Relaxed structures from a DFT study of Se on C's site in SiC (P63mc)

They can include metastable forms and reference structures, such as a clean host or a free molecule. Learned potentials proposed many of the starting structures, and made any amorphous part.

A periodic cell (C199SeSi200, charge +1, net moment 1 μB), relaxed in DD-r2SCAN (15.1% exact exchange):
400
Lattice="15.3472 0 0 -7.6736 13.291 0 0 0 20.0951" pbc="T T T"
Si 6.139 0 -0.002
Si 9.207 0 -0.002
Si 7.673 2.659 -0.001
Si 6.139 5.317 -0.001
Si 9.207 5.318 -0.001
Si -4.606 7.975 -0.001
Si 4.605 7.975 -0.001
Si 7.673 7.975 0
Si -6.139 10.632 -0.001
Si -3.071 10.633 -0.001
Si -0.001 10.634 -0.002
Si 3.069 10.633 -0.001
Si 6.139 10.632 -0.001
C 6.139 0 1.882
C 9.208 0 1.882
C 1.536 2.657 1.877
C 4.607 2.66 1.878
C 7.673 2.659 1.883
C 10.739 2.66 1.879
C 13.81 2.658 1.878
C -0.001 5.319 1.878
C 3.071 5.318 1.879
C 6.139 5.317 1.883
C 9.207 5.317 1.884
C 12.275 5.318 1.88
C -4.605 7.975 1.884
C -1.538 7.977 1.879
C 1.536 7.977 1.878
C 4.605 7.975 1.883
C 7.673 7.975 1.884
C -6.14 10.632 1.884
C -3.07 10.633 1.883
C -0.001 10.633 1.882
C 3.069 10.633 1.882
C 6.139 10.632 1.883
C -4.604 13.288 1.878
C 4.603 13.288 1.878
C 7.673 13.288 1.879
Si 0 1.769 2.494
Si 3.076 1.768 2.494
Si 6.14 1.772 2.507
Si 9.206 1.772 2.508
Si 12.27 1.768 2.495
Si -1.538 4.432 2.495
Si 1.538 4.432 2.494
Si 4.605 4.431 2.507
Si 7.673 4.431 2.511
Si 10.741 4.431 2.508
Si -3.071 7.09 2.508
Si 0 7.097 2.495
Si 3.07 7.091 2.506
Si 6.139 7.089 2.511
Si 9.207 7.089 2.511
Si -4.605 9.747 2.511
Si -1.536 9.749 2.508
Si 1.534 9.749 2.507
Si 4.604 9.747 2.51
Si 7.673 9.747 2.511
Si -6.139 12.404 2.507
Si -3.069 12.404 2.507
Si 0 12.405 2.508
Si 3.067 12.404 2.507
Si 6.137 12.403 2.506
C -0.001 1.77 4.386
C 3.084 1.764 4.38
C 6.141 1.771 4.397
C 9.205 1.771 4.399
C 12.263 1.764 4.383
C -1.537 4.432 4.388
C 1.537 4.432 4.386
C 4.604 4.43 4.399
C 7.673 4.431 4.402
C 10.742 4.43 4.401
C -3.07 7.089 4.401
C 0 7.105 4.383
C 3.069 7.091 4.398
C 6.138 7.089 4.402
C 9.208 7.089 4.403
C -4.604 9.747 4.402
C -1.535 9.75 4.399
C 1.534 9.75 4.398
C 4.603 9.747 4.401
C 7.673 9.747 4.402
C -6.139 12.405 4.399
C -3.067 12.404 4.397
C 0.001 12.405 4.398
C 3.067 12.404 4.398
C 6.136 12.404 4.398
Si 6.141 -0.001 5.017
Si 9.206 -0.001 5.018
Si 1.557 2.645 4.966
Si 13.792 2.646 4.966
Si 4.611 2.657 5.014
Si 7.672 2.658 5.019
Si 10.735 2.657 5.014
Si 0 5.341 4.966
Si 3.072 5.32 5.012
Si 6.139 5.317 5.022
Si 9.206 5.318 5.021
Si 12.274 5.318 5.015
Si -4.606 7.976 5.021
Si -1.537 7.982 5.014
Si 1.537 7.982 5.013
Si 4.605 7.976 5.02
Si 7.673 7.975 5.022
Si -6.139 10.633 5.022
Si -3.07 10.634 5.019
Si 0 10.635 5.018
Si 3.069 10.633 5.018
Si 6.138 10.632 5.02
Si -4.599 13.286 5.014
Si 4.599 13.286 5.013
Si 7.672 13.287 5.012
C 3.074 -0.001 6.899
C 9.206 -0.001 6.904
C 15.343 0 6.903
C 1.558 2.645 6.853
C 13.788 2.645 6.859
C 4.607 2.655 6.899
C 7.673 2.656 6.904
C 10.739 2.655 6.903
C -3.069 5.316 6.911
C -0.001 5.344 6.859
C 3.068 5.32 6.903
C 6.138 5.315 6.908
C 9.207 5.316 6.907
C -4.604 7.975 6.907
C -1.534 7.98 6.903
C 1.533 7.981 6.901
C 4.603 7.976 6.906
C 7.673 7.975 6.907
C -6.138 10.634 6.908
C -3.068 10.635 6.904
C 0 10.635 6.904
C 3.067 10.634 6.903
C 6.138 10.633 6.906
C -1.531 13.289 6.899
C 4.598 13.29 6.901
Si 0 3.544 7.212
Si 1.539 0.871 7.521
Si 4.612 0.881 7.531
Si 7.672 0.885 7.534
Si 10.736 0.883 7.532
Si 13.804 0.873 7.52
Si 3.085 3.548 7.521
Si 6.141 3.543 7.539
Si 9.201 3.544 7.532
Si 12.263 3.543 7.521
Si -1.541 6.216 7.521
Si 1.542 6.217 7.52
Si 4.608 6.205 7.535
Si 7.672 6.204 7.536
Si 10.737 6.206 7.536
Si -3.073 8.867 7.532
Si -0.001 8.869 7.532
Si 3.072 8.866 7.531
Si 6.139 8.861 7.535
Si 9.206 8.862 7.536
Si -4.601 11.518 7.539
Si -1.534 11.521 7.534
Si 1.533 11.52 7.534
Si 4.601 11.514 7.531
Si 7.673 11.515 7.535
C 1.543 0.821 9.406
C 13.781 0.847 9.424
C 4.626 0.874 9.415
C 7.676 0.886 9.426
C 10.734 0.882 9.427
C 6.152 3.542 9.428
C 9.193 3.548 9.423
C 12.229 3.543 9.424
C 3.13 3.57 9.406
C -1.559 6.246 9.424
C 1.553 6.249 9.424
C 4.606 6.207 9.426
C 7.672 6.205 9.426
C 10.74 6.204 9.426
C -3.08 8.873 9.423
C -0.001 8.87 9.427
C 3.079 8.873 9.423
C 6.14 8.86 9.426
C 9.206 8.861 9.426
C -4.596 11.509 9.428
C -1.533 11.517 9.426
C 1.534 11.519 9.426
C 4.598 11.505 9.423
C 7.67 11.515 9.426
Se 0.066 3.506 9.454
Si 6.141 5.313 10.049
Si 9.201 5.319 10.049
Si 4.609 7.977 10.05
Si 7.673 7.975 10.049
Si 10.737 7.98 10.049
Si -6.135 10.633 10.049
Si 6.139 10.627 10.05
Si -1.527 13.287 10.049
Si 4.629 2.637 10.066
Si 7.669 2.657 10.05
Si 10.691 2.652 10.053
Si 3.084 5.324 10.055
Si 12.262 5.326 10.059
Si -1.555 8.023 10.053
Si 1.552 8.022 10.053
Si -3.07 10.638 10.05
Si -0.002 10.642 10.051
Si 3.067 10.634 10.05
Si -4.574 13.28 10.066
Si 1.526 13.288 10.051
Si 4.572 13.252 10.053
Si 7.674 13.275 10.055
Si 1.995 2.392 10.246
Si 13.547 2.507 10.159
Si -0.002 5.622 10.159
C 0 -0.001 11.934
C 6.139 0 11.935
C 9.206 -0.001 11.935
C 4.628 2.665 11.95
C 7.677 2.658 11.934
C 10.734 2.655 11.937
C 3.07 5.317 11.934
C 6.14 5.32 11.932
C 9.206 5.317 11.932
C 12.273 5.319 11.934
C -4.606 7.976 11.932
C -1.537 7.984 11.937
C 1.536 7.984 11.937
C 4.603 7.976 11.932
C 7.672 7.975 11.931
C -3.067 10.631 11.934
C 0 10.635 11.935
C 3.069 10.633 11.933
C 6.137 10.633 11.932
C 9.206 10.631 11.932
C -4.598 13.267 11.95
C 4.596 13.285 11.937
C 13.781 2.644 11.975
C 1.536 2.657 12.007
C -0.004 5.351 11.975
Si -0.002 1.761 12.581
Si 3.101 1.754 12.566
Si 6.148 1.773 12.572
Si 9.199 1.769 12.568
Si 12.243 1.754 12.602
Si -1.55 4.439 12.576
Si 1.544 4.438 12.581
Si 4.614 4.429 12.57
Si 7.671 4.429 12.563
Si 10.733 4.431 12.567
Si -3.074 7.097 12.567
Si -0.002 7.128 12.602
Si 3.072 7.094 12.566
Si 6.14 7.09 12.562
Si 9.206 7.09 12.562
Si 4.604 9.747 12.564
Si 7.673 9.746 12.562
Si -4.605 9.75 12.563
Si -1.537 9.756 12.568
Si 1.535 9.756 12.569
Si -6.133 12.397 12.57
Si -3.065 12.397 12.572
Si -0.002 12.406 12.566
Si 3.062 12.4 12.569
Si 6.136 12.4 12.566
C -0.004 1.77 14.46
C 3.08 1.766 14.463
C 6.143 1.77 14.459
C 9.206 1.772 14.455
C 12.268 1.768 14.472
C -1.535 4.431 14.455
C 1.535 4.435 14.46
C 4.603 4.432 14.456
C 7.673 4.43 14.452
C 10.742 4.43 14.453
C -3.07 7.09 14.453
C -0.001 7.099 14.472
C 3.068 7.091 14.454
C 6.138 7.089 14.451
C 9.208 7.089 14.451
C -4.604 9.748 14.452
C -1.535 9.749 14.455
C 1.534 9.749 14.456
C 4.603 9.747 14.452
C 7.673 9.747 14.451
C -6.14 12.405 14.456
C -3.065 12.403 14.459
C 0 12.405 14.454
C 3.067 12.404 14.456
C 6.136 12.405 14.454
Si 6.14 -0.001 15.079
Si 9.206 0 15.077
Si 1.542 2.654 15.073
Si 4.607 2.656 15.079
Si 7.672 2.659 15.077
Si 10.735 2.659 15.083
Si 13.81 2.656 15.081
Si 0.001 5.319 15.081
Si 3.072 5.319 15.079
Si 6.139 5.318 15.074
Si 9.205 5.318 15.074
Si 12.274 5.319 15.077
Si -1.54 7.982 15.083
Si 1.539 7.981 15.083
Si 4.605 7.976 15.074
Si 7.672 7.975 15.073
Si 10.74 7.977 15.074
Si -6.14 10.633 15.074
Si -3.07 10.634 15.077
Si -0.001 10.635 15.077
Si 3.07 10.633 15.077
Si 6.139 10.631 15.074
Si -4.601 13.289 15.079
Si 4.601 13.284 15.083
Si 7.673 13.287 15.079
C 6.139 0 16.96
C 9.208 0 16.959
C 15.346 -0.001 16.959
C -1.536 2.659 16.959
C 1.535 2.658 16.956
C 4.606 2.659 16.96
C 7.674 2.659 16.959
C 10.74 2.66 16.961
C -3.071 5.317 16.957
C -0.001 5.318 16.959
C 3.07 5.318 16.959
C 6.139 5.318 16.957
C 9.207 5.317 16.956
C -4.605 7.975 16.956
C -1.537 7.977 16.961
C 1.536 7.977 16.961
C 4.604 7.975 16.956
C 7.673 7.975 16.956
C -6.14 10.632 16.957
C -3.07 10.632 16.959
C -0.001 10.634 16.959
C 3.069 10.633 16.958
C 6.138 10.632 16.956
C -4.604 13.289 16.96
C 4.603 13.289 16.961
Si 1.535 0.885 17.584
Si 4.604 0.886 17.586
Si 7.673 0.887 17.587
Si 10.741 0.886 17.587
Si 13.812 0.885 17.586
Si 0.001 3.544 17.584
Si 3.071 3.544 17.584
Si 6.139 3.546 17.586
Si 9.206 3.546 17.587
Si 12.276 3.545 17.586
Si -1.537 6.204 17.586
Si 1.536 6.204 17.586
Si 4.606 6.204 17.585
Si 7.673 6.204 17.585
Si 10.741 6.204 17.584
Si -3.073 8.862 17.587
Si -0.001 8.863 17.587
Si 3.071 8.862 17.587
Si 6.139 8.861 17.585
Si 9.207 8.861 17.585
Si -4.605 11.518 17.586
Si -1.536 11.519 17.587
Si 1.534 11.519 17.586
Si 4.604 11.517 17.587
Si 7.673 11.517 17.585
C 1.534 0.885 19.472
C 4.604 0.886 19.474
C 7.673 0.887 19.475
C 10.742 0.887 19.474
C 13.812 0.886 19.473
C 0 3.545 19.472
C 3.07 3.545 19.472
C 6.14 3.546 19.474
C 9.207 3.546 19.475
C 12.276 3.545 19.473
C -1.536 6.203 19.473
C 1.535 6.203 19.473
C 4.605 6.204 19.474
C 7.673 6.204 19.474
C 10.741 6.204 19.473
C -3.072 8.861 19.475
C -0.001 8.861 19.474
C 3.071 8.861 19.474
C 6.139 8.861 19.474
C 9.207 8.86 19.474
C -4.605 11.517 19.474
C -1.536 11.519 19.475
C 1.535 11.519 19.475
C 4.604 11.518 19.474
C 7.673 11.517 19.474
Si -1.536 2.658 20.088
Si 1.536 2.658 20.088
Si 4.606 2.659 20.09
Si 10.74 2.66 20.091
Si -0.001 5.318 20.088
Si 3.071 5.318 20.09
Si 12.275 5.318 20.091
Si -1.537 7.976 20.091
Si 1.536 7.976 20.09
Si -7.674 13.289 20.09
Si -4.604 13.289 20.09
Si 4.603 13.289 20.09

A periodic cell (C199SeSi200), relaxed in DD-r2SCAN (15.1% exact exchange):
400
Lattice="15.3472 0 0 -7.6736 13.291 0 0 0 20.0951" pbc="T T T"
Si 9.208 0 -0.002
Si 7.673 2.659 -0.001
Si 6.14 5.317 -0.001
Si 9.207 5.318 0
Si -4.606 7.975 0
Si 4.606 7.975 -0.001
Si 7.674 7.975 0
Si -6.139 10.632 -0.001
Si -3.071 10.633 -0.001
Si -0.001 10.633 -0.002
Si 3.07 10.633 -0.002
Si 6.14 10.632 -0.001
C 6.139 0 1.881
C 9.208 0 1.882
C 1.536 2.657 1.876
C 4.607 2.66 1.877
C 7.673 2.659 1.883
C 10.74 2.66 1.879
C 13.81 2.658 1.877
C -0.001 5.319 1.877
C 3.071 5.318 1.878
C 6.139 5.317 1.883
C 9.207 5.317 1.885
C 12.275 5.318 1.88
C -4.606 7.975 1.885
C -1.538 7.977 1.879
C 1.536 7.977 1.878
C 4.605 7.975 1.883
C 7.673 7.975 1.885
C -6.139 10.632 1.883
C -3.071 10.632 1.883
C 0 10.633 1.882
C 3.07 10.633 1.882
C 6.139 10.632 1.883
C -4.604 13.288 1.877
C 4.603 13.289 1.878
C 7.673 13.289 1.878
Si 0 1.769 2.496
Si 3.076 1.768 2.496
Si 6.14 1.772 2.508
Si 9.206 1.772 2.509
Si 12.271 1.769 2.497
Si -1.538 4.432 2.497
Si 1.537 4.432 2.496
Si 4.605 4.43 2.508
Si 7.673 4.431 2.512
Si 10.741 4.431 2.509
Si -3.071 7.09 2.509
Si 0 7.096 2.497
Si 3.07 7.09 2.506
Si 6.139 7.088 2.513
Si 9.207 7.089 2.513
Si -4.605 9.748 2.512
Si -1.536 9.749 2.509
Si 1.535 9.749 2.508
Si 4.604 9.747 2.511
Si 7.674 9.747 2.513
Si -6.138 12.404 2.508
Si -3.069 12.404 2.508
Si 0 12.405 2.508
Si 3.068 12.404 2.508
Si 6.138 12.404 2.506
C -0.001 1.77 4.385
C 3.082 1.765 4.38
C 6.141 1.771 4.396
C 9.205 1.771 4.399
C 12.264 1.765 4.384
C -1.538 4.432 4.388
C 1.536 4.433 4.385
C 4.604 4.43 4.399
C 7.673 4.43 4.403
C 10.742 4.43 4.402
C -3.07 7.09 4.402
C -0.001 7.104 4.384
C 3.069 7.092 4.396
C 6.138 7.088 4.403
C 9.207 7.089 4.403
C -4.605 9.748 4.403
C 1.534 9.75 4.398
C 4.604 9.747 4.401
C 7.674 9.748 4.403
C -1.536 9.75 4.399
C -6.139 12.405 4.399
C -3.068 12.404 4.396
C 0.002 12.404 4.395
C 3.067 12.404 4.398
C 6.135 12.404 4.396
Si 9.206 -0.001 5.02
Si 1.555 2.646 4.973
Si 13.793 2.647 4.972
Si 4.609 2.656 5.019
Si 7.67 2.658 5.023
Si 10.735 2.657 5.017
Si 0 5.339 4.972
Si 3.071 5.321 5.013
Si 6.138 5.315 5.026
Si 9.205 5.317 5.024
Si 12.274 5.318 5.018
Si -4.607 7.977 5.024
Si -1.537 7.982 5.016
Si 1.537 7.981 5.015
Si 4.604 7.975 5.022
Si 7.672 7.975 5.025
Si -6.139 10.634 5.026
Si -3.07 10.636 5.023
Si 0 10.635 5.02
Si 3.069 10.633 5.019
Si 6.138 10.632 5.022
Si -4.6 13.288 5.019
Si -1.532 13.289 5.016
Si 4.599 13.286 5.015
Si 7.671 13.287 5.013
C 3.073 0.001 6.899
C 9.207 -0.001 6.904
C 15.341 -0.001 6.897
C 1.554 2.647 6.853
C 13.787 2.646 6.86
C 4.605 2.654 6.899
C 7.67 2.656 6.905
C 10.737 2.656 6.903
C -3.07 5.317 6.911
C -0.002 5.345 6.86
C 3.067 5.322 6.897
C 6.136 5.314 6.909
C 9.206 5.316 6.908
C -4.605 7.976 6.908
C -1.536 7.981 6.903
C 1.533 7.981 6.901
C 4.603 7.976 6.906
C 7.673 7.975 6.908
C -6.138 10.636 6.909
C -3.069 10.637 6.905
C 0 10.635 6.904
C 3.067 10.634 6.903
C 6.137 10.633 6.906
C -1.528 13.287 6.893
C 4.598 13.29 6.901
Si -0.002 3.545 7.24
Si 1.536 0.873 7.529
Si 4.616 0.879 7.534
Si 7.671 0.884 7.536
Si 10.736 0.883 7.534
Si 13.805 0.874 7.523
Si 3.081 3.55 7.529
Si 9.198 3.544 7.536
Si 12.262 3.544 7.524
Si -1.542 6.216 7.524
Si 1.542 6.215 7.523
Si 4.605 6.203 7.538
Si 7.669 6.202 7.539
Si 10.736 6.207 7.538
Si -3.074 8.87 7.536
Si -0.001 8.869 7.534
Si 3.072 8.865 7.533
Si 6.139 8.861 7.537
Si 9.206 8.865 7.539
Si -1.534 11.522 7.536
Si 1.533 11.52 7.536
Si 4.602 11.515 7.533
Si 7.673 11.518 7.538
Si 6.136 3.539 7.552
Si -4.601 11.524 7.551
C 1.527 0.817 9.395
C 13.779 0.849 9.425
C 4.649 0.86 9.403
C 7.681 0.884 9.426
C 10.735 0.882 9.427
C 6.141 3.534 9.436
C 9.19 3.547 9.425
C 12.223 3.546 9.424
C 3.126 3.586 9.395
C -1.563 6.249 9.424
C 4.604 6.208 9.427
C 7.669 6.204 9.427
C 10.737 6.206 9.427
C 1.55 6.25 9.425
C -3.081 8.875 9.425
C -0.001 8.87 9.427
C 3.078 8.872 9.424
C 6.139 8.861 9.426
C 9.205 8.864 9.427
C -4.594 11.522 9.436
C -1.53 11.514 9.426
C 1.535 11.519 9.427
C 4.598 11.506 9.424
C 7.669 11.516 9.427
Se 0.092 3.491 9.473
Si 6.136 5.303 10.049
Si 9.198 5.318 10.049
Si 4.609 7.975 10.05
Si 7.672 7.975 10.049
Si 10.736 7.983 10.049
Si -6.129 10.642 10.049
Si 6.141 10.628 10.05
Si -1.523 13.284 10.047
Si 3.102 0.04 10.09
Si 4.586 2.61 10.09
Si 7.661 2.657 10.051
Si 10.691 2.652 10.053
Si 3.08 5.317 10.052
Si 12.261 5.326 10.057
Si -1.556 8.023 10.053
Si 1.55 8.017 10.054
Si -3.075 10.644 10.051
Si -0.002 10.641 10.052
Si 3.068 10.634 10.05
Si -7.669 13.282 10.052
Si 1.527 13.289 10.052
Si 4.575 13.257 10.054
Si 13.557 2.519 10.152
Si -0.007 5.608 10.152
Si 2.114 2.324 10.3
C 0.002 0.001 11.935
C 7.683 2.656 11.935
C 10.734 2.655 11.937
C 3.07 5.315 11.935
C 6.141 5.323 11.933
C 9.206 5.317 11.933
C 12.273 5.319 11.934
C -4.606 7.977 11.933
C -1.536 7.984 11.937
C 1.537 7.984 11.938
C 4.603 7.976 11.933
C 7.672 7.975 11.932
C -3.062 10.626 11.935
C 0.003 10.634 11.936
C 3.07 10.633 11.934
C 6.137 10.633 11.933
C 9.204 10.628 11.933
C -1.531 13.289 11.937
C 1.535 13.288 11.936
C 4.597 13.284 11.938
C 13.776 2.644 11.973
C 1.514 2.67 12.016
C 4.657 2.675 11.97
C -0.006 5.355 11.973
C -4.592 13.236 11.97
Si 3.105 1.752 12.5
Si -0.001 1.769 12.578
Si 6.154 1.775 12.577
Si 9.202 1.769 12.566
Si 12.245 1.755 12.597
Si -1.546 4.437 12.572
Si 1.537 4.433 12.578
Si 4.619 4.427 12.571
Si 7.668 4.427 12.561
Si 10.734 4.43 12.564
Si -3.074 7.097 12.564
Si -0.002 7.126 12.597
Si 3.072 7.089 12.564
Si 6.14 7.089 12.559
Si 9.206 7.09 12.56
Si 4.605 9.747 12.563
Si 7.674 9.746 12.559
Si -4.604 9.753 12.561
Si -1.535 9.754 12.566
Si 1.536 9.754 12.568
Si -6.128 12.394 12.571
Si -3.065 12.39 12.577
Si -0.002 12.406 12.565
Si 3.064 12.4 12.568
Si 6.139 12.403 12.564
C 3.083 1.764 14.444
C -0.006 1.768 14.461
C 6.147 1.766 14.464
C 9.208 1.771 14.456
C 12.268 1.768 14.471
C -1.535 4.43 14.454
C 1.535 4.437 14.461
C 4.603 4.433 14.46
C 7.673 4.429 14.452
C 10.742 4.43 14.453
C -3.069 7.09 14.453
C -0.001 7.099 14.471
C 3.069 7.091 14.454
C 6.139 7.089 14.451
C 9.208 7.089 14.451
C -4.604 9.748 14.452
C -1.534 9.748 14.456
C 1.536 9.749 14.456
C 4.604 9.747 14.452
C 7.673 9.746 14.451
C -6.142 12.404 14.46
C -3.06 12.401 14.464
C 0.003 12.403 14.456
C 3.068 12.403 14.456
C 6.137 12.404 14.454
Si 3.075 0.006 15.068
Si 9.207 -0.001 15.076
Si 1.549 2.65 15.06
Si 4.602 2.651 15.068
Si 7.673 2.657 15.077
Si 10.736 2.658 15.081
Si 13.813 2.655 15.078
Si -3.072 5.318 15.074
Si 0.003 5.318 15.078
Si 3.072 5.318 15.077
Si 6.137 5.316 15.073
Si 9.205 5.317 15.072
Si -4.606 7.977 15.072
Si -1.538 7.981 15.081
Si 1.539 7.979 15.08
Si 4.606 7.975 15.072
Si 7.673 7.975 15.071
Si -6.139 10.634 15.073
Si -3.069 10.634 15.077
Si 0 10.634 15.076
Si 3.071 10.632 15.075
Si 6.14 10.632 15.072
Si -1.531 13.289 15.08
Si 4.602 13.285 15.08
Si 7.673 13.288 15.077
C 6.141 -0.001 16.963
C 9.209 0 16.959
C -1.536 2.659 16.959
C 1.536 2.657 16.952
C 4.607 2.659 16.958
C 7.675 2.659 16.96
C 10.741 2.66 16.961
C -3.07 5.317 16.956
C -0.001 5.318 16.959
C 3.07 5.318 16.96
C 6.14 5.317 16.957
C 9.208 5.317 16.956
C -4.605 7.975 16.956
C -1.537 7.976 16.961
C 1.536 7.976 16.961
C 4.605 7.975 16.956
C 7.674 7.975 16.956
C -6.139 10.631 16.957
C -3.069 10.631 16.96
C 0 10.633 16.959
C 3.07 10.633 16.958
C 6.139 10.632 16.956
C -4.603 13.289 16.958
C 4.604 13.289 16.961
C 7.673 13.29 16.96
Si 1.537 0.886 17.58
Si 4.604 0.886 17.583
Si 7.673 0.887 17.587
Si 10.742 0.886 17.586
Si 13.813 0.885 17.585
Si 0.003 3.543 17.58
Si 3.071 3.542 17.58
Si 6.139 3.544 17.584
Si 9.206 3.546 17.587
Si 12.277 3.545 17.585
Si -1.536 6.203 17.585
Si 1.536 6.203 17.585
Si 4.606 6.203 17.584
Si 7.673 6.203 17.584
Si 10.741 6.204 17.583
Si -3.072 8.862 17.587
Si 0 8.862 17.586
Si 3.072 8.861 17.585
Si 6.14 8.86 17.583
Si 9.208 8.861 17.584
Si -4.604 11.519 17.584
Si -1.535 11.519 17.587
Si 1.535 11.519 17.585
Si 4.605 11.517 17.585
Si 7.674 11.518 17.584
C 1.535 0.885 19.471
C 4.604 0.886 19.474
C 7.674 0.887 19.476
C 10.743 0.887 19.474
C 13.812 0.886 19.473
C 0 3.544 19.471
C 3.07 3.545 19.471
C 6.14 3.546 19.474
C 9.207 3.546 19.475
C 12.276 3.545 19.473
C -1.536 6.203 19.473
C 1.535 6.203 19.473
C 4.606 6.204 19.474
C 7.674 6.203 19.475
C 10.742 6.203 19.474
C -3.072 8.861 19.475
C -0.001 8.861 19.474
C 3.071 8.861 19.474
C 6.139 8.86 19.474
C 9.208 8.86 19.475
C -4.605 11.517 19.474
C -1.535 11.518 19.476
C 1.535 11.519 19.475
C 4.605 11.517 19.474
C 7.673 11.517 19.474
Si 6.138 0 20.093
Si -1.535 2.658 20.088
Si 1.536 2.657 20.087
Si 4.606 2.659 20.089
Si 10.741 2.66 20.091
Si -3.072 5.318 20.091
Si 0 5.317 20.088
Si 3.071 5.317 20.089
Si -1.537 7.976 20.091
Si 1.536 7.976 20.09
Si -7.673 13.29 20.089
Si -4.604 13.29 20.089
Si 4.604 13.29 20.09
